Relaxed surfaces of K2Hf3O8 (P21/m)

Miller indices refer to the conventional cell with roughly a = 9.9 Å, b = 4.1 Å, c = 9.7 Å, beta = 100.6°. A slab's termination, or an adsorbate's site, needn't be the most stable one. Unless it was free, the lattice is the bulk crystal's, which may come from another functional.

A (100) slab (12 Hf, 8 K and 32 O atoms), relaxed in r2SCAN:
52
Lattice="4.057 0 0 0 9.8781 0 0 0 34.7146" pbc="T T F"
K 1.014 0.31 8.077
O 2.3 2.527 8.532
O 3.786 2.527 8.532
K 1.014 4.732 9.392
O 3.043 9.726 9.687
Hf 3.043 1.91 10.355
O 3.043 6.669 10.622
O 1.014 1.689 10.942
O 3.043 3.804 11.124
Hf 3.043 8.54 11.236
O 1.014 8.682 11.828
Hf 3.043 5.375 12.241
O 3.043 0.669 12.382
O 1.014 5.638 12.738
Hf 1.014 0.942 12.877
O 3.043 7.501 13.264
Hf 1.014 7.637 13.85
O 1.014 2.536 13.959
O 3.043 4.633 14.172
O 1.014 9.496 14.494
Hf 1.014 4.42 14.753
O 1.014 6.499 15.445
K 3.043 1.553 15.748
O 0.271 3.792 16.57
O 1.758 3.792 16.57
K 3.043 5.864 17.332
K 1.014 8.524 17.383
O 2.299 0.718 18.145
O 3.786 0.718 18.145
K 1.014 2.957 18.967
O 3.043 7.888 19.269
Hf 3.043 0.09 19.962
O 3.043 4.892 20.221
O 1.014 9.755 20.542
O 3.043 1.973 20.755
Hf 3.043 6.751 20.864
O 1.014 6.886 21.451
Hf 3.043 3.568 21.838
O 3.043 8.75 21.977
O 1.014 3.841 22.333
Hf 1.014 9.013 22.473
O 3.043 5.706 22.886
Hf 1.014 5.847 23.478
O 1.014 0.706 23.591
O 3.043 2.821 23.772
O 1.014 7.719 24.093
Hf 1.014 2.6 24.36
O 1.014 4.662 25.028
K 3.043 9.656 25.322
O 0.271 1.983 26.182
O 1.757 1.983 26.182
K 3.043 4.2 26.638

A (100) slab (12 Hf, 8 K and 32 O atoms), relaxed in r2SCAN with the first 27 atoms held:
52
Lattice="4.057 0 0 0 9.8781 0 0 0 33.9892" pbc="T T F"
Hf 3.043 5.364 12.267
O 3.043 0.662 12.433
O 1.014 5.637 12.772
Hf 1.014 0.935 12.938
O 3.043 7.495 13.314
Hf 1.014 7.628 13.899
O 1.014 2.527 14.019
O 3.043 4.631 14.202
O 1.014 9.487 14.551
Hf 1.014 4.419 14.791
O 1.014 6.491 15.493
K 3.043 1.554 15.804
O 0.271 3.793 16.609
O 1.758 3.793 16.609
K 3.043 5.862 17.38
K 1.014 8.526 17.425
O 2.299 0.716 18.196
O 3.786 0.716 18.196
K 1.014 2.955 19.001
O 3.043 7.897 19.312
Hf 3.043 0.091 20.014
O 3.043 4.901 20.254
O 1.014 9.757 20.604
O 3.043 1.982 20.786
Hf 3.043 6.76 20.906
O 1.014 6.893 21.491
Hf 3.043 3.574 21.867
K 1.014 0.52 7.852
K 3.043 7.34 8.037
O 2.304 2.546 8.602
O 3.781 2.546 8.602
K 1.014 4.609 9.518
O 3.043 9.671 9.699
Hf 3.043 1.87 10.405
O 3.043 6.69 10.624
O 1.014 1.674 10.986
O 3.043 3.781 11.161
Hf 3.043 8.555 11.321
O 1.014 8.683 11.873
O 3.043 8.767 22.011
O 1.014 3.827 22.344
Hf 1.014 9.035 22.552
O 3.043 5.706 22.899
Hf 1.014 5.845 23.531
O 1.014 0.708 23.676
O 3.043 2.782 23.772
O 1.014 7.728 24.137
Hf 1.014 2.678 24.4
O 1.014 4.605 24.99
K 3.043 9.377 25.434
O 0.335 1.816 26.241
O 1.694 1.816 26.241
